Relaxed surfaces of Cu3PO4 (P-3m1)

Miller indices refer to the conventional cell with roughly a = 6.3 Å, c = 5.2 Å. A slab's termination, or an adsorbate's site, needn't be the most stable one. Unless it was free, the lattice is the bulk crystal's, which may come from another functional.

A (10-10) slab (18 Cu, 24 O and 6 P atoms), relaxed in r2SCAN+rVV10 with the first 16 atoms held:
48
Lattice="5.1463 0 0 0 6.3025 0 0 0 29.0595" pbc="T T F"
Cu 1.196 1.891 12.528
Cu 1.196 4.411 12.528
O 3.567 1.244 12.902
O 3.567 5.058 12.902
Cu 3.95 3.151 13.256
O 0.525 0 13.62
P 4.133 0 13.62
O 1.579 3.151 14.003
O 3.567 0 15.057
P 1.013 3.151 15.439
O 4.621 3.151 15.439
Cu 1.196 0 15.804
O 1.579 1.907 16.158
O 1.579 4.396 16.158
Cu 3.95 1.26 16.531
Cu 3.95 5.043 16.531
O 0.168 3.151 7.164
O 3.182 1.871 7.442
O 3.182 4.431 7.442
Cu 3.732 0 7.582
Cu 1.048 1.591 7.7
Cu 1.048 4.712 7.7
P 3.907 3.151 7.863
O 1.475 0 8.614
O 4.111 3.151 9.422
P 1.03 0 10.104
O 4.666 0 10.282
Cu 0.916 3.151 10.389
O 1.678 1.269 10.725
O 1.678 5.034 10.725
Cu 3.86 1.895 11.003
Cu 3.86 4.407 11.003
Cu 1.286 1.256 18.056
Cu 1.286 5.046 18.056
O 3.469 1.883 18.335
O 3.469 4.42 18.335
Cu 4.231 0 18.67
O 0.481 3.151 18.777
P 4.116 3.151 18.955
O 1.035 0 19.638
O 3.671 3.151 20.445
P 1.239 0 21.197
Cu 4.098 1.56 21.36
Cu 4.098 4.742 21.36
Cu 1.415 3.151 21.477
O 1.965 1.28 21.617
O 1.965 5.022 21.617
O 4.978 0 21.896

A (0001) slab (18 Cu, 24 O and 6 P atoms), relaxed in r2SCAN+rVV10 with the first 22 atoms held:
48
Lattice="6.3025 0 0 -3.1512 5.4581 0 0 0 27.5903" pbc="T T F"
O 1.907 1.101 10.228
O 4.396 1.101 10.228
O 3.151 3.256 10.228
O 0 2.202 12.216
O -1.244 4.357 12.216
O 1.244 4.357 12.216
Cu 1.26 0.727 12.599
Cu 5.043 0.727 12.599
Cu 3.151 4.003 12.599
P 0 3.639 12.782
O 3.151 1.819 13.27
O 0 3.639 14.32
P 3.151 1.819 14.808
Cu 0 1.455 14.991
Cu -1.891 4.731 14.991
Cu 1.891 4.731 14.991
O 1.907 1.101 15.374
O 4.396 1.101 15.374
O 3.151 3.256 15.374
O 0 2.202 17.363
O -1.244 4.357 17.363
O 1.244 4.357 17.363
O 0 2.189 7.064
O -1.255 4.364 7.064
O 1.255 4.364 7.064
Cu 1.244 0.718 7.486
Cu 5.058 0.718 7.486
Cu 3.151 4.021 7.486
P 0 3.639 7.611
O 3.151 1.819 8.122
O 0 3.639 9.158
P 3.151 1.819 9.66
Cu 0 1.465 9.849
Cu -1.883 4.726 9.849
Cu 1.883 4.726 9.849
Cu 1.269 0.732 17.742
Cu 5.034 0.732 17.742
Cu 3.151 3.993 17.742
P 0 3.639 17.93
O 3.151 1.819 18.432
O 0 3.639 19.468
P 3.151 1.819 19.979
Cu 0 1.437 20.104
Cu -1.907 4.74 20.104
Cu 1.907 4.74 20.104
O 1.896 1.095 20.527
O 4.407 1.095 20.527
O 3.151 3.269 20.527
